Relaxed surfaces of ZrPd3 (Pm-3m)

Miller indices refer to the conventional cell with roughly a = 4.0 Å. A slab's termination, or an adsorbate's site, needn't be the most stable one. Unless it was free, the lattice is the bulk crystal's, which may come from another functional.

A (111) slab with C added as an adsorbate (1 C, 12 Pd and 4 Zr atoms), relaxed in RPBE with the first 8 atoms held:
17
Lattice="5.7394 0 0 2.8697 4.9705 0 0 0 22.0293" pbc="T T F"
Pd 4.317 2.492 6.236
Pd 7.162 2.492 6.236
Pd 5.739 4.957 6.236
Zr 0 0 6.413
Zr 5.739 3.314 8.421
Pd 1.439 0.831 8.61
Pd 4.301 0.831 8.61
Pd 2.87 3.309 8.61
Pd 5.742 1.649 10.931
Pd 4.299 4.148 10.931
Pd 7.152 4.129 10.918
Zr 2.893 1.67 11.008
Pd 4.246 2.452 13.245
Pd 7.115 2.487 13.322
Pd 5.711 4.919 13.322
Zr 8.496 4.905 13.288
C 1.497 0.864 14.406

A (111) slab with C added as an adsorbate (1 C, 12 Pd and 4 Zr atoms), relaxed in RPBE with the first 8 atoms held:
17
Lattice="5.7394 0 0 2.8697 4.9705 0 0 0 22.0293" pbc="T T F"
Pd 4.317 2.492 6.236
Pd 7.162 2.492 6.236
Pd 5.739 4.957 6.236
Zr 0 0 6.413
Zr 5.739 3.314 8.421
Pd 1.439 0.831 8.61
Pd 4.301 0.831 8.61
Pd 2.87 3.309 8.61
Pd 5.731 1.65 10.922
Pd 4.318 4.134 10.923
Pd 7.176 4.153 10.922
Zr 2.861 1.662 11.028
Pd 1.53 2.43 13.227
Pd 4.425 2.404 13.322
Pd 5.87 4.907 13.322
Zr 2.878 4.966 13.267
C 4.468 4.048 14.378

A (111) slab with CH3 added as an adsorbate (1 C, 3 H, 12 Pd and 4 Zr atoms), relaxed in RPBE with the first 8 atoms held:
20
Lattice="5.7394 0 0 2.8697 4.9705 0 0 0 22.0293" pbc="T T F"
Pd 4.317 2.492 6.236
Pd 7.162 2.492 6.236
Pd 5.739 4.957 6.236
Zr 0 0 6.413
Zr 5.739 3.314 8.421
Pd 1.439 0.831 8.61
Pd 4.301 0.831 8.61
Pd 2.87 3.309 8.61
Pd 5.739 1.654 10.917
Pd 4.302 4.144 10.917
Pd 7.177 4.143 10.917
Zr 2.87 1.657 11.027
Pd 2.87 0.007 13.206
Pd 1.441 2.481 13.206
Pd 4.298 2.482 13.206
Zr 0 0 13.48
C 0 0 15.717
H 5.731 1.031 16.114
H 7.72 4.447 16.114
H 3.767 4.462 16.114

A (111) slab with CH3 added as an adsorbate (1 C, 3 H, 12 Pd and 4 Zr atoms), relaxed in RPBE with the first 8 atoms held:
20
Lattice="5.7394 0 0 2.8697 4.9705 0 0 0 22.0293" pbc="T T F"
Pd 4.317 2.492 6.236
Pd 7.162 2.492 6.236
Pd 5.739 4.957 6.236
Zr 0 0 6.413
Zr 5.739 3.314 8.421
Pd 1.439 0.831 8.61
Pd 4.301 0.831 8.61
Pd 2.87 3.309 8.61
Pd 5.709 1.656 10.942
Pd 4.289 4.117 10.94
Pd 7.161 4.134 10.912
Zr 2.863 1.653 11.083
Zr 0.007 0.003 13.109
Pd 2.884 0.013 13.246
Pd 1.453 2.487 13.246
Pd 4.339 2.508 13.425
C 4.038 2.366 15.543
H 4.062 1.325 15.89
H 3.094 2.817 15.868
H 4.889 2.923 15.958

A (111) slab (12 Pd and 4 Zr atoms), relaxed in RPBE with the first 8 atoms held:
16
Lattice="5.7394 0 0 2.8697 4.9705 0 0 0 22.0293" pbc="T T F"
Pd 4.317 2.492 6.236
Pd 7.162 2.492 6.236
Pd 5.739 4.957 6.236
Zr 0 0 6.413
Zr 5.739 3.314 8.421
Pd 1.439 0.831 8.61
Pd 4.301 0.831 8.61
Pd 2.87 3.309 8.61
Pd 5.739 1.661 10.923
Pd 4.308 4.14 10.923
Pd 7.17 4.14 10.923
Zr 2.87 1.657 11.115
Zr 0 0 13.117
Pd 2.87 0.013 13.297
Pd 1.446 2.479 13.297
Pd 4.294 2.479 13.297
